Relaxed point defects in Ga2O3 (C2/m)

Each is one defect in a periodic cell, named by the atoms that it adds and removes. Nearby atoms may have rearranged, and its site needn't be the most stable one. Unless it was free, the lattice is the bulk crystal's, which may come from another functional.

Pd in place of one Ga atom (Ga31O48Pd, charge -1, atomic moments summing to 1.9 μB), loosely relaxed in r2SCAN:
80
Lattice="7.5167 1.5195 -5.6365 -6.1286 7.5976 -0.0029 4.7404 7.5976 5.6423" pbc="T T T"
O 3.408 6.053 -5.295
Ga 5.326 3.036 -4.595
Ga 5.322 6.066 -4.588
O 1.097 7.6 -4.251
O 7.232 3.055 -4.249
Ga 8.245 4.565 -3.966
Ga 2.109 6.091 -3.97
Ga 2.102 9.125 -3.981
O 4.974 1.522 -3.438
O 4.956 4.532 -3.43
O 4.816 7.416 -3.351
O 2.546 3.06 -2.224
O 2.524 6.086 -2.188
O 8.744 7.59 -2.165
O 2.562 9.12 -2.203
O 2.558 12.179 -2.189
Ga 5.447 4.569 -1.664
Ga -0.693 6.078 -1.661
Ga 5.427 7.588 -1.66
Ga -0.691 9.146 -1.664
Ga 5.428 10.652 -1.673
O 0.305 4.561 -1.379
O 6.424 9.121 -1.394
O 0.327 10.655 -1.376
O 6.439 12.16 -1.359
O 6.443 6.082 -1.338
O 0.28 7.613 -1.342
Ga 2.207 1.533 -1.057
Ga 8.343 9.127 -1.05
Ga 2.229 10.649 -1.051
Ga 2.209 4.565 -1.045
Ga 8.342 6.083 -1.023
Ga 2.201 7.609 -1.034
O 4.109 4.595 -0.363
O -2.053 5.916 -0.427
O -2.054 9.294 -0.434
O 4.097 7.616 -0.34
O 10.241 9.119 -0.345
O 4.107 10.65 -0.34
O 4.108 13.678 -0.347
O -4.242 7.604 0.236
O 2.019 3.079 0.332
O 2.065 9.149 0.349
O 2.06 6.084 0.35
O 8.179 7.608 0.359
O 8.169 10.627 0.357
O 2.051 12.166 0.367
Ga 3.94 6.1 1.038
Pd -2.209 7.604 1.019
Ga 3.94 9.133 1.047
Ga -2.201 10.662 1.03
Ga 3.94 15.201 1.046
Ga 3.938 12.169 1.052
O -0.277 4.569 1.405
O 5.846 6.095 1.376
O 5.845 9.123 1.364
O -0.283 10.638 1.38
O 5.839 12.172 1.374
O -0.131 7.608 1.476
Ga 0.763 6.066 1.692
Ga 6.848 7.61 1.665
Ga 0.765 9.15 1.69
Ga 6.828 10.651 1.653
Ga 0.701 12.164 1.657
O 3.572 4.594 2.193
O 3.572 7.615 2.205
O 3.573 10.652 2.206
O 3.579 13.689 2.204
O -2.706 9.313 2.277
O 1.163 12.148 3.423
O 1.209 15.2 3.421
O 1.227 9.145 3.469
Ga 4.053 7.599 3.979
Ga 4.037 10.649 3.984
Ga -2.089 12.145 3.963
O 5.035 9.131 4.23
O -1.095 13.665 4.232
Ga 0.822 10.65 4.61
Ga 0.818 13.673 4.588
O 2.717 10.619 5.3

Pd in place of one Ga atom (Ga31O48Pd, charge +1), loosely relaxed in r2SCAN:
80
Lattice="7.5167 1.5195 -5.6365 -6.1286 7.5976 -0.0029 4.7404 7.5976 5.6423" pbc="T T T"
O 3.424 6.083 -5.294
Ga 5.308 3.03 -4.595
Ga 5.31 6.031 -4.602
O 7.217 3.036 -4.263
O 1.087 7.597 -4.26
Ga 8.219 4.554 -3.977
Ga 2.09 6.079 -3.982
Ga 2.062 9.114 -3.941
O 4.944 1.513 -3.434
O 4.941 4.549 -3.431
O 4.949 7.585 -3.444
O 2.579 3.048 -2.209
O 2.568 6.087 -2.206
O 8.704 7.592 -2.195
O 2.574 9.114 -2.19
O 2.574 12.149 -2.208
Ga 5.428 4.552 -1.661
Ga -0.672 6.074 -1.686
Ga -0.68 9.111 -1.683
Ga 5.438 7.598 -1.642
Ga 5.439 10.624 -1.642
O 0.298 4.553 -1.368
O 6.424 6.074 -1.39
O 6.434 9.111 -1.383
O 0.295 10.631 -1.373
O 6.422 12.152 -1.392
O 0.292 7.595 -1.343
Ga 2.176 1.545 -1.082
Ga 2.21 4.568 -1.049
Ga 8.336 6.072 -1.041
Ga 2.21 7.596 -1.033
Ga 8.34 9.113 -1.04
Ga 2.207 10.637 -1.039
O 4.094 4.562 -0.353
O -2.04 6.064 -0.361
O 4.097 7.598 -0.352
O -2.04 9.128 -0.359
O 4.096 10.631 -0.354
O 10.218 9.115 -0.345
O 4.09 13.672 -0.347
O 2.041 3.03 0.349
O 2.036 12.153 0.348
O 2.039 6.077 0.354
O -4.107 7.596 0.363
O 8.162 7.594 0.356
O 2.036 9.115 0.358
O 8.164 10.637 0.353
Pd -2.201 7.597 0.955
Ga -2.203 10.682 1.037
Ga 3.924 12.154 1.044
Ga 3.919 15.191 1.038
Ga 3.93 6.087 1.051
Ga 3.929 9.121 1.053
O -0.304 4.552 1.37
O 5.836 6.082 1.384
O -0.267 7.593 1.424
O 5.837 9.12 1.383
O -0.302 10.642 1.372
O 5.832 12.16 1.375
Ga 0.722 6.047 1.673
Ga 6.835 7.602 1.67
Ga 0.717 9.142 1.672
Ga 6.83 10.642 1.659
Ga 0.705 12.16 1.655
O 3.554 4.565 2.21
O 3.561 7.6 2.203
O -2.567 9.124 2.194
O 3.562 10.639 2.203
O 3.555 13.676 2.204
O 1.187 9.114 3.439
O 1.187 12.147 3.43
O 1.171 15.195 3.451
Ga 4.022 7.596 3.975
Ga 4.035 10.635 3.973
Ga -2.101 12.152 3.98
O 5.025 9.112 4.275
O -1.106 13.675 4.272
Ga 0.814 10.626 4.591
Ga 0.787 13.65 4.558
O 2.703 10.635 5.284

Pd in place of one Ga atom (Ga31O48Pd, charge +3), loosely relaxed in r2SCAN:
80
Lattice="7.5167 1.5195 -5.6365 -6.1286 7.5976 -0.0029 4.7404 7.5976 5.6423" pbc="T T T"
O 3.441 6.037 -5.323
Ga 5.309 6.011 -4.676
Ga 5.305 2.997 -4.622
O 7.443 2.881 -4.205
O 1.317 7.776 -4.204
Ga 2.161 6.101 -3.958
Ga 8.263 4.573 -3.944
Pd 2.685 9.131 -3.803
O 5.03 4.524 -3.467
O 4.604 7.745 -3.476
O 5.009 1.532 -3.428
O 2.592 3.063 -2.249
O 2.569 6.103 -2.171
O 8.715 7.607 -2.177
O 2.552 12.19 -2.161
O 2.465 9.14 -1.96
Ga 5.408 4.596 -1.669
Ga -0.651 6.071 -1.664
Ga 5.318 7.627 -1.697
Ga -0.646 9.148 -1.668
Ga 5.321 10.609 -1.703
O 6.369 9.118 -1.454
O 6.381 12.092 -1.473
O 0.308 4.545 -1.364
O 6.372 6.145 -1.434
O 0.296 7.61 -1.3
O 0.303 10.686 -1.345
Ga 2.236 1.551 -1.158
Ga 2.205 4.555 -1.062
Ga 8.301 6.124 -1.02
Ga 8.296 9.111 -1.04
Ga 2.171 7.537 -0.902
Ga 2.173 10.746 -0.904
O 4.082 4.564 -0.36
O -2.009 6.035 -0.362
O -2.015 9.121 -0.367
O 4.062 7.612 -0.32
O 10.245 9.112 -0.324
O 4.067 10.661 -0.328
O 4.108 13.719 -0.319
O -4.043 7.577 0.098
O 2.021 3.031 0.319
O 8.154 10.62 0.336
O 2.021 6.049 0.393
O 8.153 7.62 0.35
O 2.012 9.138 0.421
O 2.016 12.221 0.403
Ga -2.11 7.579 0.895
Ga -2.257 10.654 0.983
Ga 3.934 15.246 1.027
Ga 3.907 6.069 1.075
Ga 3.915 9.129 1.08
Ga 3.95 12.199 1.062
O 5.866 12.216 1.339
O -0.332 4.548 1.406
O 5.805 6.056 1.384
O -0.317 7.565 1.426
O 5.825 9.13 1.37
O -0.373 10.578 1.385
Ga 6.798 7.589 1.619
Ga 6.813 10.664 1.628
Ga 0.707 6.044 1.708
Ga 0.682 9.096 1.71
Ga 0.637 12.114 1.662
O 3.524 4.52 2.2
O 3.574 7.593 2.227
O -2.917 8.948 2.157
O 3.597 10.672 2.204
O 3.689 13.752 2.2
O 1.192 12.082 3.41
O 1.209 15.167 3.381
O 1.195 9.088 3.451
Ga 4.049 7.571 3.996
Ga 4.051 10.626 3.972
Ga -2.124 12.119 3.97
O 5.056 9.1 4.275
O -1.091 13.629 4.278
Ga 0.834 13.599 4.491
Ga 0.785 10.584 4.585
O 2.742 10.57 5.295

Pd in place of one Ga atom (Ga31O48Pd, charge -3), loosely relaxed in r2SCAN:
80
Lattice="7.5167 1.5195 -5.6365 -6.1286 7.5976 -0.0029 4.7404 7.5976 5.6423" pbc="T T T"
Ga 5.37 6.026 -4.674
Ga 5.414 3.004 -4.592
O 7.322 3.035 -4.262
O 1.177 7.6 -4.277
Ga 2.169 6.081 -3.974
Ga 2.25 9.114 -3.961
Pd 4.709 9.111 -3.663
O 5.002 4.48 -3.467
O 5.059 1.503 -3.434
O 4.673 7.081 -3.303
O 2.544 3.055 -2.262
O 2.424 6.086 -2.168
O 8.765 7.59 -2.186
O 2.241 9.129 -2.088
O 2.457 12.198 -2.137
Ga 5.443 4.666 -1.707
Ga 5.385 7.705 -1.7
Ga 5.376 10.535 -1.732
Ga -0.742 6.076 -1.639
Ga -0.68 9.172 -1.634
O 0.279 4.558 -1.388
O 6.42 12.064 -1.407
O 6.427 6.179 -1.339
O 0.206 7.597 -1.273
O 0.253 10.733 -1.294
O 6.523 9.122 -1.197
Ga 2.265 1.483 -1.09
Ga 2.177 4.55 -1.071
Ga 8.33 6.118 -1.016
Ga 2.122 7.598 -0.981
Ga 8.413 9.117 -1.047
Ga 2.157 10.669 -0.984
O -2.067 9.323 -0.456
O 4.085 4.657 -0.41
O -2.075 5.855 -0.43
O 10.304 9.092 -0.351
O 4.136 13.648 -0.373
O 4.053 7.643 -0.343
O 4.072 10.632 -0.346
O -4.299 7.579 0.055
O 1.996 3.119 0.266
O 8.138 13.574 0.293
O 2.012 6.11 0.373
O 8.246 7.588 0.374
O 2.008 9.148 0.434
O 8.234 10.6 0.371
O 2.041 12.185 0.393
Ga -2.202 10.674 0.922
Ga 3.91 6.125 1.02
Ga 3.966 12.161 1.029
Ga 3.905 9.131 1.058
Ga 4.02 15.185 1.054
O 5.838 6.089 1.336
O 5.873 12.161 1.343
O -0.253 4.536 1.406
O 5.827 9.113 1.391
O -0.322 10.628 1.399
O -0.316 7.587 1.521
Ga 6.851 7.6 1.608
Ga 6.851 10.63 1.612
Ga 0.815 3.029 1.691
Ga 0.674 6.102 1.687
Ga 0.647 9.082 1.704
Ga 0.672 12.148 1.655
O 3.57 4.621 2.138
O 3.594 7.614 2.222
O 3.591 10.664 2.197
O 3.645 13.675 2.192
O -2.917 9.623 2.304
O 1.275 15.169 3.336
O 1.164 12.11 3.402
O 1.243 9.127 3.453
Ga -2.083 12.066 3.9
Ga 4.14 7.557 3.985
Ga 4.057 10.628 3.968
O 5.067 9.125 4.176
O -1.072 13.583 4.165
Ga 0.804 10.611 4.596
Ga 0.859 13.668 4.575
O 2.744 10.569 5.277

Pd in place of one Ga atom (Ga31O48Pd, charge -2, atomic moments summing to 1 μB), loosely relaxed in r2SCAN:
80
Lattice="7.5167 1.5195 -5.6365 -6.1286 7.5976 -0.0029 4.7404 7.5976 5.6423" pbc="T T T"
Ga 5.36 6.017 -4.668
Ga 5.347 3.007 -4.601
O 7.25 3.071 -4.263
O 1.108 7.562 -4.276
Ga 2.14 6.062 -3.984
Ga 2.059 9.113 -4.022
Pd 4.935 9.12 -3.692
O 4.964 4.483 -3.463
O 5.018 1.495 -3.444
O 4.752 7.113 -3.291
O 2.536 3.045 -2.241
O 2.455 6.079 -2.188
O 8.71 7.594 -2.195
O 2.496 9.122 -2.217
O 2.49 12.181 -2.165
Ga 5.447 4.604 -1.706
Ga 5.428 7.624 -1.651
Ga 5.413 10.601 -1.683
Ga -0.731 6.084 -1.639
Ga -0.728 9.151 -1.643
O 0.282 4.558 -1.39
O 0.293 10.67 -1.366
O 6.435 12.119 -1.373
O 6.439 6.105 -1.314
O 0.254 7.617 -1.34
O 6.473 9.117 -1.215
Ga 2.179 4.556 -1.071
Ga 8.38 9.119 -1.053
Ga 2.252 1.497 -1.03
Ga 8.335 6.092 -1.026
Ga 2.165 7.605 -1.041
Ga 2.189 10.648 -1.036
O 4.09 4.641 -0.404
O -2.054 5.885 -0.408
O 10.266 9.093 -0.362
O -2.064 9.313 -0.424
O 4.115 13.659 -0.377
O 4.065 7.631 -0.349
O 4.078 10.628 -0.346
O -4.262 7.587 0.219
O 2.007 3.11 0.289
O 8.146 13.598 0.317
O 2.014 6.115 0.359
O 8.208 7.586 0.372
O 2.012 9.13 0.36
O 8.199 10.607 0.354
O 2.05 12.163 0.378
Ga -2.185 10.702 0.947
Ga 3.915 6.127 1.026
Ga 3.943 12.159 1.043
Ga 3.957 15.167 1.046
Ga 3.914 9.128 1.05
O 5.849 12.149 1.349
O -0.265 4.537 1.394
O 5.84 6.099 1.363
O 5.827 9.108 1.401
O -0.296 10.654 1.369
O -0.34 7.597 1.479
Ga 6.839 10.626 1.633
Ga 0.789 3.043 1.677
Ga 0.665 6.099 1.664
Ga 6.852 7.603 1.662
Ga 0.65 9.1 1.656
Ga 0.698 12.169 1.66
O 3.575 4.637 2.159
O 3.575 7.621 2.215
O 3.579 10.645 2.198
O 3.598 13.668 2.202
O -2.82 9.609 2.32
O 1.195 9.119 3.424
O 1.163 12.138 3.417
O 1.24 15.181 3.41
Ga -2.075 12.112 3.922
Ga 4.104 7.571 3.977
Ga 4.063 10.625 3.968
O 5.063 9.113 4.225
O -1.066 13.627 4.214
Ga 0.818 10.626 4.577
Ga 0.866 13.675 4.63
O 2.723 10.569 5.26

Pd in place of one Ga atom (Ga31O48Pd, atomic moments summing to 1 μB), loosely relaxed in r2SCAN:
80
Lattice="7.5167 1.5195 -5.6365 -6.1286 7.5976 -0.0029 4.7404 7.5976 5.6423" pbc="T T T"
O 3.418 6.061 -5.303
Ga 5.325 3.03 -4.603
Ga 5.308 6.042 -4.584
O 7.241 3.041 -4.264
O 1.11 7.613 -4.26
Ga 8.238 4.562 -3.968
Ga 2.11 6.093 -3.976
Ga 2.104 9.126 -3.945
O 4.967 1.518 -3.447
O 4.952 4.524 -3.431
O 4.859 7.453 -3.372
O 2.553 3.076 -2.228
O 2.534 6.097 -2.192
O 8.71 7.599 -2.19
O 2.577 9.126 -2.181
O 2.582 12.168 -2.199
Ga 5.438 4.567 -1.662
Ga -0.68 6.086 -1.672
Ga -0.681 9.149 -1.684
Ga 5.428 10.64 -1.664
Ga 5.427 7.583 -1.646
O 0.301 4.565 -1.369
O 6.417 9.114 -1.385
O 0.325 10.657 -1.383
O 6.432 12.155 -1.378
O 6.441 6.075 -1.346
O 0.281 7.619 -1.331
Ga 2.218 1.564 -1.077
Ga 2.207 4.577 -1.047
Ga 8.345 6.082 -1.037
Ga 2.204 7.611 -1.026
Ga 8.333 9.12 -1.046
Ga 2.222 10.655 -1.037
O 4.096 4.602 -0.36
O -2.037 5.984 -0.389
O 10.232 9.118 -0.356
O -2.043 9.277 -0.434
O 4.106 13.687 -0.352
O 4.093 7.61 -0.334
O 4.103 10.645 -0.341
O 2.03 3.074 0.341
O -4.099 7.609 0.348
O 8.168 10.631 0.346
O 2.033 6.098 0.366
O 8.175 7.604 0.357
O 2.039 9.133 0.366
O 2.054 12.167 0.363
Ga 3.933 6.101 1.049
Pd -2.205 7.603 0.982
Ga -2.202 10.684 1.023
Ga 3.94 15.201 1.035
Ga 3.934 9.13 1.056
Ga 3.939 12.169 1.052
O -0.298 4.552 1.39
O 5.843 6.096 1.392
O 5.844 9.125 1.378
O -0.294 10.656 1.364
O 5.841 12.178 1.367
O -0.264 7.602 1.46
Ga 6.829 10.655 1.645
Ga 0.712 6.058 1.68
Ga 6.848 7.611 1.67
Ga 0.708 9.149 1.671
Ga 0.706 12.17 1.653
O 3.573 4.589 2.206
O 3.574 7.613 2.212
O -2.62 9.226 2.223
O 3.583 10.649 2.212
O 3.579 13.693 2.203
O 1.189 9.12 3.438
O 1.183 12.145 3.422
O 1.193 15.204 3.445
Ga 4.052 7.601 3.98
Ga 4.052 10.64 3.986
Ga -2.077 12.157 3.974
O 5.051 9.119 4.273
O -1.079 13.68 4.273
Ga 0.821 10.632 4.591
Ga 0.827 13.657 4.568
O 2.713 10.62 5.288

Pd in place of one Ga atom (Ga31O48Pd, charge +2, atomic moments summing to 0.9 μB), loosely relaxed in r2SCAN:
80
Lattice="7.5167 1.5195 -5.6365 -6.1286 7.5976 -0.0029 4.7404 7.5976 5.6423" pbc="T T T"
O 3.443 6.035 -5.333
Ga 5.312 6.005 -4.699
Ga 5.341 2.99 -4.624
O 7.441 2.893 -4.198
O 1.322 7.771 -4.201
Ga 8.262 4.566 -3.951
Ga 2.16 6.108 -3.968
Pd 2.708 9.137 -3.799
O 5.028 4.527 -3.48
O 4.587 7.758 -3.48
O 5.01 1.532 -3.435
O 2.588 3.063 -2.257
O 2.562 6.103 -2.177
O 8.711 7.609 -2.192
O 2.547 12.196 -2.165
O 2.421 9.145 -1.958
Ga 5.407 4.605 -1.682
Ga -0.656 6.077 -1.675
Ga 5.312 7.637 -1.707
Ga -0.64 9.154 -1.677
Ga 5.319 10.609 -1.709
O 6.369 6.156 -1.457
O 6.368 9.121 -1.46
O 6.378 12.09 -1.473
O 0.302 4.549 -1.372
O 0.278 7.61 -1.29
O 0.285 10.699 -1.335
Ga 2.225 1.54 -1.174
Ga 2.198 4.555 -1.074
Ga 8.301 6.129 -1.027
Ga 8.299 9.11 -1.045
Ga 2.157 7.545 -0.912
Ga 2.158 10.747 -0.911
O 4.076 4.576 -0.375
O -2.012 6.029 -0.371
O -2.018 9.136 -0.378
O 4.053 7.617 -0.334
O 10.252 9.111 -0.338
O 4.059 10.664 -0.339
O 4.112 13.717 -0.333
O -4.032 7.581 0.081
O 2.023 3.041 0.313
O 8.163 7.619 0.338
O 8.167 10.619 0.331
O 2.013 6.056 0.386
O 2.009 9.14 0.43
O 2.014 12.225 0.399
Ga -2.127 7.587 0.876
Ga -2.253 10.664 0.963
Ga 3.964 15.252 1.02
Ga 3.905 6.077 1.068
Ga 3.913 9.13 1.078
Ga 3.955 12.201 1.052
O 5.826 9.134 1.348
O 5.872 12.214 1.333
O -0.333 4.545 1.393
O 5.807 6.059 1.354
O -0.338 7.568 1.429
O -0.38 10.581 1.393
Ga 6.8 7.594 1.602
Ga 6.82 10.661 1.616
Ga 0.692 6.05 1.695
Ga 0.672 9.095 1.704
Ga 0.631 12.118 1.656
O 3.522 4.522 2.186
O 3.578 7.593 2.22
O -2.929 8.949 2.157
O 3.596 10.679 2.195
O 3.704 13.755 2.186
O 1.19 9.087 3.446
O 1.189 12.086 3.404
O 1.219 15.168 3.354
Ga 4.065 7.571 3.988
Ga 4.058 10.623 3.959
Ga -2.118 12.118 3.955
O 5.054 9.104 4.254
O -1.091 13.623 4.251
Ga 0.823 13.616 4.477
Ga 0.782 10.583 4.578
O 2.744 10.568 5.282

Au in place of one Ga atom (AuGa31O48), loosely relaxed in r2SCAN:
80
Lattice="7.5167 1.5195 -5.6365 -6.1286 7.5976 -0.0029 4.7404 7.5976 5.6423" pbc="T T T"
Ga 5.316 2.989 -4.628
Ga 5.267 5.981 -4.536
O 7.235 3.03 -4.269
O 1.126 7.611 -4.267
Ga 8.212 4.557 -3.961
Ga 2.15 6.102 -3.963
Ga 2.105 9.123 -3.942
O 4.966 1.488 -3.47
O 4.916 4.428 -3.428
O 4.615 7.169 -3.242
O 2.421 3.115 -2.256
O 2.374 6.09 -2.158
O 8.732 7.574 -2.18
O 2.592 9.123 -2.182
O 2.63 12.161 -2.209
Ga 5.425 4.551 -1.667
Ga -0.668 6.107 -1.663
Ga -0.677 9.185 -1.714
Ga 5.44 10.598 -1.667
Ga 5.38 7.51 -1.649
O 6.397 9.048 -1.439
O 0.364 10.67 -1.41
O 6.433 12.126 -1.427
O 0.237 4.565 -1.293
O 6.455 6.039 -1.326
O 0.249 7.654 -1.284
Ga 2.227 1.59 -1.112
Ga 8.317 9.089 -1.052
Ga 2.162 4.577 -1.031
Ga 8.35 6.065 -1.028
Ga 2.189 7.614 -1.012
Ga 2.241 10.656 -1.041
O -2.072 9.502 -0.588
O 4.077 4.653 -0.377
O 10.226 9.099 -0.369
O 4.121 10.634 -0.351
O 4.112 13.677 -0.35
O -2.034 6.015 -0.325
O 4.072 7.603 -0.313
O -4.087 7.619 0.347
O 8.147 10.601 0.316
O 8.147 13.636 0.302
O 2.008 3.085 0.356
O 2.02 6.091 0.391
O 8.181 7.587 0.358
O 2.048 9.139 0.364
O 2.076 12.156 0.366
Ga 3.932 6.099 1.05
Au -2.172 7.579 0.996
Ga -2.187 10.705 0.958
Ga 3.956 15.182 1.025
Ga 3.943 9.116 1.053
Ga 3.953 12.169 1.058
O -0.278 10.658 1.339
O 5.851 12.203 1.317
O 5.847 6.093 1.409
O 5.851 9.112 1.352
O -0.341 4.549 1.451
O -0.232 7.588 1.479
Ga 6.806 10.666 1.609
Ga 0.72 12.172 1.647
Ga 0.725 6.027 1.702
Ga 6.86 7.607 1.669
Ga 0.725 9.158 1.666
O 3.588 4.566 2.191
O 3.572 7.606 2.216
O -2.535 9.187 2.17
O 3.61 10.641 2.208
O 3.585 13.689 2.217
O 1.185 9.103 3.434
O 1.214 12.142 3.418
O 1.195 15.194 3.452
Ga 4.052 7.585 3.979
Ga 4.05 10.625 3.99
Ga -2.086 12.132 3.966
O 5.048 9.101 4.281
O -1.086 13.657 4.268
Ga 0.82 10.617 4.582
Ga 0.808 13.644 4.561
O 2.704 10.6 5.292

Au in place of one Ga atom (AuGa31O48, charge +2), loosely relaxed in r2SCAN:
80
Lattice="7.5167 1.5195 -5.6365 -6.1286 7.5976 -0.0029 4.7404 7.5976 5.6423" pbc="T T T"
O 3.432 6.102 -5.294
Ga 5.291 3.02 -4.6
Ga 5.314 5.989 -4.603
O 7.203 3.036 -4.268
O 1.074 7.592 -4.25
Ga 8.213 4.548 -3.98
Ga 2.09 6.079 -3.986
Ga 2.021 9.114 -3.922
O 4.925 1.505 -3.436
O 4.928 4.538 -3.428
O 4.964 7.576 -3.436
O 2.589 3.056 -2.21
O 2.571 6.097 -2.209
O 8.704 7.59 -2.191
O 2.583 9.116 -2.192
O 2.58 12.145 -2.216
Ga 5.425 4.548 -1.661
Ga -0.648 6.075 -1.71
Ga -0.664 9.111 -1.703
Ga 5.453 7.6 -1.602
Ga 5.447 10.638 -1.603
O 0.299 4.552 -1.368
O 6.425 6.069 -1.404
O 6.437 9.12 -1.408
O 0.294 10.629 -1.376
O 6.419 12.17 -1.399
O 0.288 7.597 -1.322
Ga 2.148 1.569 -1.102
Ga 2.213 4.578 -1.054
Ga 8.334 6.067 -1.04
Ga 2.215 7.601 -1.031
Ga 8.34 9.113 -1.039
Ga 2.209 10.641 -1.04
O 4.094 4.567 -0.351
O -2.033 6.069 -0.358
O -2.039 9.129 -0.353
O 4.099 7.603 -0.345
O 10.21 9.116 -0.343
O 4.093 10.632 -0.347
O 4.082 13.67 -0.342
O 2.047 3.021 0.35
O 2.038 6.08 0.349
O 8.153 10.643 0.346
O 2.029 12.152 0.341
O -4.106 7.598 0.386
O 8.152 7.595 0.352
O 2.036 9.118 0.352
Au -2.181 7.599 0.958
Ga -2.205 10.726 1.043
Ga 3.916 12.154 1.045
Ga 3.909 15.187 1.027
Ga 3.932 6.102 1.053
Ga 3.928 9.126 1.061
O -0.304 4.552 1.362
O 5.834 6.09 1.392
O -0.254 7.598 1.434
O 5.837 9.123 1.384
O -0.309 10.646 1.373
O 5.825 12.164 1.377
Ga 0.704 12.167 1.65
Ga 0.746 6.028 1.68
Ga 6.84 7.607 1.678
Ga 0.744 9.17 1.677
Ga 6.827 10.649 1.658
O 3.536 4.584 2.214
O 3.547 7.607 2.203
O -2.557 9.136 2.203
O 3.545 10.643 2.203
O 3.533 13.678 2.203
O 1.186 9.115 3.442
O 1.191 12.146 3.427
O 1.16 15.201 3.472
Ga 4.007 7.605 3.973
Ga 4.022 10.642 3.969
Ga -2.116 12.166 3.983
O 5.011 9.119 4.279
O -1.118 13.686 4.286
Ga 0.765 13.636 4.534
Ga 0.81 10.628 4.589
O 2.695 10.635 5.284

Au in place of one Ga atom (AuGa31O48, charge -2), loosely relaxed in r2SCAN:
80
Lattice="7.5167 1.5195 -5.6365 -6.1286 7.5976 -0.0029 4.7404 7.5976 5.6423" pbc="T T T"
O 3.419 6.083 -5.277
O 7.055 3.224 -4.748
Ga 5.222 3.042 -4.618
Ga 5.326 6.053 -4.622
O 0.995 7.517 -4.343
Ga 8.236 4.444 -3.979
Ga 2.079 6.161 -3.964
Au 1.978 9.524 -3.577
O 4.997 7.566 -3.465
O 4.91 1.533 -3.448
O 4.927 4.552 -3.428
O 2.601 3.028 -2.212
O 2.598 6.062 -2.181
O 8.655 7.593 -2.221
O 2.563 12.193 -2.181
O 3.001 8.991 -1.927
Ga 5.43 4.564 -1.662
Ga -0.668 6.074 -1.687
Ga 5.32 7.608 -1.665
Ga -0.633 9.13 -1.713
Ga 5.389 10.625 -1.661
Ga 5.41 13.69 -1.635
O 0.323 4.547 -1.376
O 6.388 6.103 -1.38
O 0.35 7.597 -1.406
O 6.379 9.099 -1.386
O 6.383 12.154 -1.353
O 0.33 10.66 -1.33
Ga 2.264 1.472 -1.067
Ga 8.297 9.104 -1.069
Ga 2.228 4.529 -1.043
Ga 8.298 6.086 -1.042
Ga 2.24 7.548 -0.968
Ga 2.268 10.621 -1.042
O -1.972 6.021 -0.379
O 10.153 9.105 -0.389
O -1.949 9.162 -0.393
O 4.052 13.662 -0.37
O 4.106 4.556 -0.345
O 4.121 10.686 -0.287
O 4.133 7.525 -0.223
O -3.963 7.597 0.174
O 2.066 3.03 0.341
O 8.147 7.595 0.331
O 8.118 10.641 0.347
O 2.029 6.055 0.381
O 2.027 9.107 0.419
O 2.036 12.158 0.364
Ga -2.246 7.584 1.007
Ga -2.189 10.633 1.017
Ga 3.923 15.186 1.041
Ga 3.924 6.073 1.117
Ga 3.904 9.109 1.12
Ga 3.936 12.171 1.065
O -0.312 7.573 1.334
O 5.825 9.128 1.34
O -0.282 4.493 1.377
O 5.836 6.063 1.376
O -0.294 10.649 1.388
O 5.838 12.179 1.424
Ga 6.809 7.6 1.629
Ga 0.65 6.035 1.653
Ga 0.652 9.1 1.665
Ga 6.805 10.65 1.681
Ga 0.717 12.157 1.665
O 3.568 4.541 2.219
O -2.5 9.122 2.183
O 3.551 10.652 2.238
O 3.504 13.659 2.216
O 3.55 7.59 2.276
O 1.244 15.183 3.344
O 1.098 9.12 3.438
O 1.134 12.17 3.438
Ga 4.046 10.624 4.019
Ga 4.065 7.613 4.065
O 5.108 9.122 4.088
O -1.079 13.674 4.22
Ga 0.768 10.666 4.588
Ga 0.837 13.711 4.597
O 2.625 10.683 5.216

Au in place of one Ga atom (AuGa31O48, charge -1, atomic moments summing to 1 μB), loosely relaxed in r2SCAN:
80
Lattice="7.5167 1.5195 -5.6365 -6.1286 7.5976 -0.0029 4.7404 7.5976 5.6423" pbc="T T T"
Ga 5.325 2.993 -4.617
Ga 5.287 6.008 -4.578
O 7.236 3.039 -4.258
O 1.123 7.602 -4.259
Ga 8.22 4.563 -3.96
Ga 2.156 6.1 -3.96
Ga 2.115 9.122 -3.973
O 4.976 1.491 -3.459
O 4.93 4.447 -3.439
O 4.587 7.143 -3.25
O 2.445 3.084 -2.246
O 2.379 6.08 -2.156
O 8.749 7.572 -2.163
O 2.573 9.121 -2.195
O 2.585 12.177 -2.195
Ga 5.432 4.563 -1.678
Ga -0.684 6.085 -1.654
Ga 5.375 7.537 -1.679
Ga -0.688 9.175 -1.69
Ga 5.428 10.632 -1.672
O 6.395 9.074 -1.445
O 0.352 10.67 -1.4
O 6.442 12.138 -1.39
O 0.259 4.551 -1.316
O 6.446 6.065 -1.332
O 0.247 7.639 -1.299
Ga 2.222 1.549 -1.074
Ga 8.323 9.1 -1.059
Ga 2.237 10.655 -1.051
Ga 2.173 4.561 -1.036
Ga 8.341 6.072 -1.02
Ga 2.18 7.612 -1.021
O -2.077 9.48 -0.559
O 4.089 4.642 -0.381
O -2.054 5.898 -0.405
O 10.234 9.097 -0.361
O 4.114 13.672 -0.351
O 4.075 7.614 -0.33
O 4.115 10.646 -0.342
O 1.999 3.096 0.347
O -4.176 7.607 0.273
O 8.153 10.594 0.33
O 8.137 13.619 0.306
O 2.045 6.083 0.377
O 8.184 7.593 0.357
O 2.064 9.153 0.352
O 2.063 12.161 0.371
Ga 3.938 6.105 1.035
Ga 3.944 9.125 1.045
Ga -2.199 10.687 0.987
Ga 3.962 15.182 1.033
Au -2.164 7.581 1.08
Ga 3.951 12.171 1.057
O 5.85 9.115 1.34
O 5.851 12.194 1.338
O 5.848 6.098 1.385
O -0.28 10.642 1.353
O -0.322 4.565 1.451
O -0.118 7.599 1.496
Ga 6.812 10.662 1.623
Ga 0.702 12.168 1.649
Ga 0.763 6.036 1.706
Ga 6.859 7.61 1.665
Ga 0.766 9.162 1.681
O 3.592 4.594 2.188
O 3.574 7.614 2.207
O 3.601 10.644 2.207
O 3.589 13.686 2.211
O -2.679 9.332 2.259
O 1.178 12.135 3.411
O 1.207 15.194 3.429
O 1.219 9.122 3.456
Ga 4.055 7.582 3.976
Ga 4.047 10.626 3.989
Ga -2.082 12.132 3.961
O -1.084 13.655 4.247
O 5.041 9.104 4.255
Ga 0.821 10.626 4.592
Ga 0.826 13.659 4.578
O 2.71 10.587 5.294
